Relaxed point defects in Zn3Te2Se (Cc)

Each is one defect in a periodic cell, named by the atoms that it adds and removes. Nearby atoms may have rearranged, and its site needn't be the most stable one. Unless it was free, the lattice is the bulk crystal's, which may come from another functional.

One interstitial Ne atom (NeSe12Te24Zn36), relaxed in r2SCAN+rVV10 with the lattice free:
73
Lattice="-0.0034 -12.6041 -0.0054 8.4972 -6.2969 6.8593 -4.8481 -12.5996 13.7299" pbc="T T T"
Zn 0.167 -7.342 0.136
Zn -0.054 -3.097 0.157
Zn -1.215 -13.547 3.428
Zn 2.44 -7.241 3.439
Zn 2.417 -15.883 3.57
Zn 2.579 -11.538 3.589
Zn -1.224 -9.574 3.594
Zn -1.059 -5.251 3.6
Te 4.901 -15.709 4.378
Te 1.254 -13.664 4.372
Se 4.899 -11.591 4.391
Te 1.264 -9.401 4.386
Te 4.905 -7.362 4.378
Se 1.264 -5.292 4.393
Zn 1.217 -17.956 6.867
Zn 8.45 -17.852 6.905
Zn 4.837 -11.651 6.868
Zn -2.413 -11.642 6.864
Zn -2.427 -15.627 6.99
Zn 4.818 -15.609 6.992
Zn 1.351 -13.646 6.994
Zn 1.206 -9.306 7
Zn -2.269 -7.349 7.014
Zn 5.009 -7.343 7.007
Te 3.682 -17.831 7.808
Te 0.054 -15.789 7.804
Te 7.296 -15.728 7.836
Se 3.668 -13.601 7.818
Te 7.296 -11.568 7.835
Te 0.049 -11.521 7.805
Te 3.69 -9.478 7.811
Se 0.049 -7.3 7.826
Se 7.319 -7.299 7.823
Zn 0.002 -19.846 10.304
Zn 3.645 -13.541 10.301
Zn -3.484 -17.862 10.428
Zn 3.799 -17.846 10.432
Zn 0.011 -15.888 10.421
Zn 0.172 -11.532 10.427
Zn -3.646 -9.581 10.427
Zn 3.643 -9.572 10.428
Te -1.163 -22.014 11.24
Te 6.123 -22.011 11.236
Te 2.475 -19.963 11.232
Se -1.163 -17.887 11.248
Se 6.119 -17.889 11.244
Te 2.49 -15.713 11.242
Te -1.12 -13.662 11.217
Se 2.487 -11.581 11.25
Te 6.108 -13.66 11.255
Ne -3.593 -13.606 12.956
Zn 2.444 -24.244 13.727
Zn -1.196 -17.948 13.734
Zn -1.206 -21.9 13.859
Zn 2.584 -19.944 13.854
Zn 2.433 -15.617 13.86
Zn -1.009 -13.633 13.887
Se 4.911 -19.904 14.644
Te -2.362 -24.086 14.708
Te 4.909 -24.132 14.667
Te 1.276 -22.077 14.663
Se -2.369 -19.898 14.685
Te 1.27 -17.829 14.669
Te -2.364 -15.805 14.695
Te 4.916 -15.78 14.672
Se 1.297 -13.599 14.698
Zn 4.866 -19.852 17.105
Zn 1.227 -26.143 17.178
Zn 1.197 -22.184 17.278
Zn 1.37 -17.836 17.293
Te 3.697 -26.27 18.107
Te 3.675 -22.05 18.081
Se 3.681 -17.866 18.1
